Crystal record: Sr2SnO3Se (Ama2)

Sr2SnO3Se was modelled from Sr2SnS3Se (Ama2; itself a constructed crystal) by replacing S by O.

HSE06: hybrid DFT (our DFT code), gave the structure
G0W0@r2SCAN: many-body GW (VASP), at the HSE06 geometry
r2SCAN: meta-GGA DFT (our DFT code), relaxed for itself

Computing times, on virtual CPUs of a shared Intel Xeon server
Method | k-points | One run
HSE06 (our DFT code) | 2×3×3 | 6.5 min on 1 CPU
r2SCAN (our DFT code) | 3×5×5 | 4.5 min on 2 CPUs
r2SCAN+rVV10 (our DFT code) | 3×5×5 | 2.7 min on 2 CPUs
PBEsol0+SOC (our DFT code) | 2×3×3 | 7.4 min on 16 CPUs
G0W0@r2SCAN (VASP) | 2×3×3 | not given
evGW0@r2SCAN (VASP) | 2×2×2 | not given
One run is the wall time to compute the 14-atom cell from scratch, at fixed geometry with those k-points, plus any analysis of its bands, orbitals and charges, which differs between methods. Semilocal runs correct the energies, forces and stresses of HSE06 (our DFT code) and PBEsol0+SOC (our DFT code) for a coarse k-mesh, and a single run's time leaves them out.

An atom moved by 1.8 Å as the cell relaxed, so its bonds may not be those that it was built with. The cell's proportions changed by 27% as it relaxed. A machine-learned potential finds that this structure, once disturbed, distorts and gains at least 7 meV per atom. The G0W0@r2SCAN gap is rough, as its basis and k-mesh aren't fully converged. The HSE06 k-mesh is coarse, which can put its gap about 0.1 eV off.

The crystal is orthorhombic (Ama2). Its primitive cell in POSCAR format:
Sr2SnO3Se
1.0
8.2729 0 0
0 5.4111 3.2375
0 -5.4111 3.2375
O Se Sr Sn
6 2 4 2
Direct
0.25 0.1207 0.3775
0.75 0.3775 0.1207
0.0716 0.2924 0.898
0.9284 0.898 0.2924
0.4284 0.2924 0.898
0.5716 0.898 0.2924
0.25 0.6814 0.5973
0.75 0.5973 0.6814
0 0.2716 0.2716
0.5 0.2716 0.2716
0.25 0.6857 0.0967
0.75 0.0967 0.6857
0.25 0.111 0.6854
0.75 0.6854 0.111

Method | Band gap (eV) | Formation energy (eV/atom) | Volume per atom (Å³) | Harmonic-mean electron mass (m_e)
HSE06 | 3.23 | −2.072 | 20.70 | n/a
G0W0@r2SCAN | 4.07 | n/a | n/a | n/a
r2SCAN | 2.55 | −2.228 | 20.63 | 0.359

In HSE06 the gap is direct. The self-consistent evGW0@r2SCAN in the program VASP gives a band gap of 4.21 eV.

At 0 K, HSE06 finds it unstable, with imaginary vibration at the zone centre (down to 72i cm⁻¹).